Relaxed structures: R-3m Sb(0001) on Im-3m Ta(110)

6 cells of Sb(0001) on 13 of Ta(110), with [2-1-10] along [1-1-5]; the film is strained by +4.7% and −2.2% in the plane and −1.8% along its normal. The learned potential PET-MAD placed the film on the substrate, for up to three pairs of terminations. DFT then relaxed up to 6 Å on each side of the interface, with the rest of the substrate held and the rest of the film rigid, and the same atoms of each slab alone.

The interface (Sb48Ta65), relaxed in r2SCAN+rVV10:
113
Lattice="-6.6563 -5.3791 0 8.5581 -8.0687 0 0 0 38.4" pbc="T T F"
Ta 0.951 -10.761 7.029
Ta 3.804 -10.761 7.029
Ta -2.852 -8.071 7.029
Ta 0.001 -8.071 7.029
Ta 2.853 -8.071 7.029
Ta 5.706 -8.071 7.029
Ta -3.803 -5.382 7.029
Ta -0.95 -5.382 7.029
Ta 1.902 -5.382 7.029
Ta 4.755 -5.382 7.029
Ta -1.901 -2.692 7.029
Ta 0.952 -2.692 7.029
Ta 0.001 -0.003 7.029
Ta 2.853 -12.104 9.234
Ta -0.951 -9.414 9.234
Ta 1.902 -9.414 9.234
Ta 4.755 -9.414 9.234
Ta -4.754 -6.725 9.234
Ta -1.901 -6.725 9.234
Ta 0.951 -6.725 9.234
Ta 3.804 -6.725 9.234
Ta 6.657 -6.725 9.234
Ta -2.852 -4.035 9.234
Ta 0 -4.035 9.234
Ta 2.853 -4.035 9.234
Ta -0.951 -1.346 9.234
Ta 0.951 -10.758 11.599
Ta 3.804 -10.758 11.599
Ta -2.853 -8.069 11.599
Ta 0 -8.069 11.599
Ta 2.853 -8.069 11.599
Ta 5.705 -8.069 11.599
Ta -3.804 -5.379 11.599
Ta -0.951 -5.379 11.599
Ta 1.902 -5.379 11.599
Ta 4.755 -5.379 11.599
Ta -1.902 -2.69 11.599
Ta 0.951 -2.69 11.599
Ta 0 0 11.599
Ta 2.877 -12.091 13.885
Ta -0.944 -9.425 13.877
Ta 1.944 -9.387 13.867
Ta 4.775 -9.414 13.936
Ta -4.768 -6.751 13.887
Ta -1.913 -6.737 13.887
Ta 0.965 -6.687 13.9
Ta 3.83 -6.718 13.925
Ta 6.681 -6.739 13.893
Ta -2.852 -4.037 13.918
Ta -0.014 -4.021 13.928
Ta 2.843 -4.042 13.916
Ta -0.947 -1.351 13.938
Ta 1.02 -10.702 16.142
Ta 1.949 -13.336 16.206
Ta -2.841 -8.118 16.234
Ta 0.033 -8.073 16.198
Ta -3.823 -5.478 16.188
Ta -0.995 -5.447 16.219
Ta 1.921 -5.361 16.231
Ta 4.853 -5.338 16.222
Ta 3.789 -10.763 16.266
Ta 5.745 -8.085 16.255
Ta 2.883 -8.035 16.265
Ta -1.943 -2.736 16.254
Ta 0.939 -2.638 16.313
Sb 6.754 -6.421 18.532
Sb 3.538 -6.196 18.527
Sb 0.029 -4.358 18.511
Sb -3.704 -4.104 18.546
Sb -0.821 -1.237 18.469
Sb 4.388 -9.136 18.632
Sb 1.355 -9.038 18.581
Sb -1.247 -7.264 18.596
Sb 2.526 -2.417 18.768
Sb -5.197 -5.725 20.539
Sb 2.087 -4.743 20.562
Sb -1.834 -3.138 20.585
Sb -2.785 -5.387 22.441
Sb 1.861 -11.681 22.519
Sb 5.233 -9.025 22.466
Sb 1.229 -7.186 22.521
Sb 4.558 -4.506 22.52
Sb 0.628 -2.708 22.466
Sb 4.372 -11.393 24.02
Sb 0.41 -9.6 24.02
Sb 7.7 -8.704 24.02
Sb -3.553 -7.807 24.02
Sb 3.738 -6.911 24.02
Sb -0.224 -5.118 24.02
Sb 2.805 -9.301 26.243
Sb -1.157 -7.508 26.243
Sb 6.133 -6.612 26.243
Sb -5.119 -5.715 26.243
Sb 2.171 -4.819 26.243
Sb -1.791 -3.025 26.243
Sb 1.957 -11.695 27.708
Sb 5.285 -9.005 27.708
Sb 1.323 -7.212 27.708
Sb -2.639 -5.419 27.708
Sb 4.651 -4.522 27.708
Sb 0.689 -2.729 27.708
Sb 0.508 -9.618 30.012
Sb -3.454 -7.825 30.012
Sb 3.836 -6.929 30.012
Sb -0.126 -5.136 30.012
Sb -4.088 -3.343 30.012
Sb -0.76 -0.653 30.012
Sb 2.986 -9.324 31.485
Sb -0.976 -7.531 31.485
Sb 6.314 -6.635 31.485
Sb -4.938 -5.738 31.485
Sb 2.352 -4.841 31.485
Sb -1.61 -3.048 31.485

The strained slab of R-3m Sb(0001) alone (Sb48), relaxed in r2SCAN+rVV10:
48
Lattice="-6.6563 -5.3791 0 8.5581 -8.0687 0 0 0 25.92" pbc="T T F"
Sb 4.264 -11.278 6.56
Sb 0.302 -9.485 6.56
Sb 7.592 -8.588 6.559
Sb -3.66 -7.692 6.56
Sb 3.63 -6.795 6.558
Sb -0.332 -5.002 6.558
Sb 2.785 -9.183 8.054
Sb -1.177 -7.39 8.054
Sb 6.112 -6.494 8.054
Sb -5.139 -5.598 8.054
Sb 2.15 -4.701 8.054
Sb -1.81 -2.908 8.054
Sb 1.958 -11.615 10.361
Sb 5.287 -8.926 10.361
Sb 1.324 -7.133 10.362
Sb -2.638 -5.34 10.361
Sb 4.652 -4.443 10.361
Sb 0.691 -2.65 10.361
Sb 4.455 -11.322 11.847
Sb 0.493 -9.529 11.847
Sb 7.783 -8.633 11.847
Sb -3.469 -7.736 11.847
Sb 3.821 -6.84 11.847
Sb -0.141 -5.047 11.847
Sb 2.889 -9.23 14.07
Sb -1.073 -7.437 14.07
Sb 6.217 -6.54 14.07
Sb -5.035 -5.644 14.07
Sb 2.255 -4.747 14.07
Sb -1.707 -2.954 14.07
Sb 2.041 -11.623 15.535
Sb -1.922 -9.831 15.535
Sb 5.369 -8.934 15.535
Sb 1.407 -7.141 15.535
Sb -2.555 -5.348 15.535
Sb 0.773 -2.658 15.535
Sb 0.592 -9.547 17.839
Sb -3.371 -7.754 17.839
Sb 3.92 -6.858 17.839
Sb -0.042 -5.065 17.839
Sb -4.004 -3.272 17.839
Sb -0.676 -0.582 17.839
Sb 3.07 -9.253 19.313
Sb -0.893 -7.46 19.313
Sb 6.398 -6.563 19.313
Sb -4.855 -5.667 19.313
Sb 2.436 -4.77 19.313
Sb -1.526 -2.977 19.313
